Relaxed structures: Pm-3m HoTl(111) on Fd-3m LaRh2(111)

1 cell of HoTl(111) on 1 of LaRh2(111), with [01-1] along [10-1]; the film is strained by +2.2% and +2.2% in the plane and −1.3% along its normal. The learned potential PET-MAD placed the film on the substrate, for up to three pairs of terminations. DFT then relaxed up to 6 Å on each side of the interface, with the rest of the substrate held and the rest of the film rigid, and the same atoms of each slab alone.

The interface (6 Ho, 6 La, 12 Rh and 6 Tl atoms), relaxed in r2SCAN+rVV10:
30
Lattice="5.3938 0 0 -2.6969 4.6712 0 0 0 38.4" pbc="T T F"
La 0.008 3.122 6.674
Rh 1.337 0.762 8.119
Rh 4.074 0.768 8.126
Rh 2.703 3.136 8.125
La -0.001 3.112 9.871
Rh 2.698 1.554 10.247
La 2.694 4.67 10.869
Rh 2.697 0 12.507
Rh -1.348 2.336 12.507
Rh 1.348 2.336 12.507
La -0.004 0.006 14.172
Rh -0.005 3.12 14.75
La 2.702 1.559 15.083
Rh -0.01 1.571 16.964
Rh -1.347 3.897 16.977
Rh 1.335 3.902 16.964
La 2.689 1.568 18.181
Rh -0.007 0.011 19.22
Ho 0.004 3.121 19.595
Tl 2.726 1.558 21.294
Ho 0.024 0.002 21.894
Tl 0.013 3.122 23.144
Ho 2.714 1.561 24.335
Tl 0.015 0.007 25.287
Ho 0.015 3.121 26.35
Tl 2.711 1.566 27.431
Ho 0.016 0.003 28.477
Tl 0.014 3.119 29.803
Ho 2.713 1.566 30.638
Tl 0.01 0.014 31.612

The strained slab of Pm-3m HoTl(111) alone (6 Ho and 6 Tl atoms), relaxed in r2SCAN+rVV10:
12
Lattice="5.3938 0 0 -2.6969 4.6712 0 0 0 25.6" pbc="T T F"
Ho -0.006 3.128 7.123
Tl 2.689 1.572 7.551
Ho -0.003 0.011 8.905
Tl 0.004 3.122 10.123
Ho 2.695 1.569 11.092
Tl -0.009 0.019 12.189
Ho -0.009 3.133 13.253
Tl 2.687 1.578 14.334
Ho -0.008 0.014 15.379
Tl -0.01 3.13 16.706
Ho 2.689 1.578 17.54
Tl -0.014 0.026 18.514

The interface (6 Ho, 6 La, 12 Rh and 6 Tl atoms), relaxed in r2SCAN+rVV10:
30
Lattice="5.3938 0 0 -2.6969 4.6712 0 0 0 38.4" pbc="T T F"
La 0.008 3.122 6.607
Rh 1.337 0.762 8.052
Rh 4.074 0.768 8.059
Rh 2.703 3.136 8.058
La -0.001 3.112 9.803
Rh 2.698 1.554 10.18
La 2.694 4.67 10.801
Rh 2.697 0 12.44
Rh -1.348 2.336 12.44
Rh 1.348 2.336 12.44
La 5.387 0.007 14.107
Rh -0.014 3.126 14.634
La 2.695 1.564 15.217
Rh -0.008 1.596 16.832
Rh -1.33 3.893 16.836
Rh 1.32 3.897 16.827
La 2.689 1.579 18.64
Rh 0.005 0.007 18.934
Tl -0.01 3.139 19.767
Ho 0.012 0.015 21.366
Tl 2.711 1.573 22.273
Ho -0.013 3.147 23.314
Tl -0.016 0.038 24.564
Ho 2.671 1.601 25.515
Tl -0.026 3.158 26.578
Ho 5.365 0.041 27.724
Tl 2.673 1.6 28.651
Ho -0.022 3.156 29.875
Tl -0.018 0.044 31.235
Ho 2.679 1.601 31.683

The strained slab of Pm-3m HoTl(111) alone (6 Ho and 6 Tl atoms), relaxed in r2SCAN+rVV10:
12
Lattice="5.3938 0 0 -2.6969 4.6712 0 0 0 25.6" pbc="T T F"
Tl -0.02 3.168 7.124
Ho -0.006 0.045 8.245
Tl 2.701 1.597 9.001
Ho -0.007 3.16 10.249
Tl -0.004 0.045 11.378
Ho 2.692 1.602 12.347
Tl -0.005 3.159 13.41
Ho -0.007 0.043 14.556
Tl 2.694 1.601 15.483
Ho 0 3.158 16.707
Tl 0.004 0.046 18.067
Ho 2.7 1.603 18.515

The interface (6 Ho, 6 La, 12 Rh and 6 Tl atoms), relaxed in r2SCAN+rVV10:
30
Lattice="5.3938 0 0 -2.6969 4.6712 0 0 0 38.4" pbc="T T F"
Rh 0.007 0.001 6.872
La 0 3.104 7.099
Rh 1.365 0.775 8.91
Rh 4.032 0.78 8.906
Rh 2.696 3.092 8.902
La -0.002 3.107 10.502
Rh 2.698 1.551 11.112
La 2.695 4.665 11.64
Rh 2.697 0 13.314
Rh -1.348 2.336 13.314
Rh 1.348 2.336 13.314
La 5.389 0.006 14.933
Rh -0.002 3.118 15.553
La 2.703 1.556 15.874
Rh 0 1.587 17.764
Rh -1.324 3.883 17.754
Rh 1.326 3.884 17.764
La 2.713 1.554 18.978
Tl -2.679 4.667 20.135
Ho 0.015 3.112 20.433
Tl 2.7 1.563 22.231
Ho -0.002 0.01 23.115
Tl 0.002 3.121 24.169
Ho 2.686 1.571 25.29
Tl 5.383 0.014 26.353
Ho -0.01 3.125 27.499
Tl 2.687 1.573 28.426
Ho -0.007 0.018 29.65
Tl -0.007 3.136 31.01
Ho 2.689 1.579 31.458
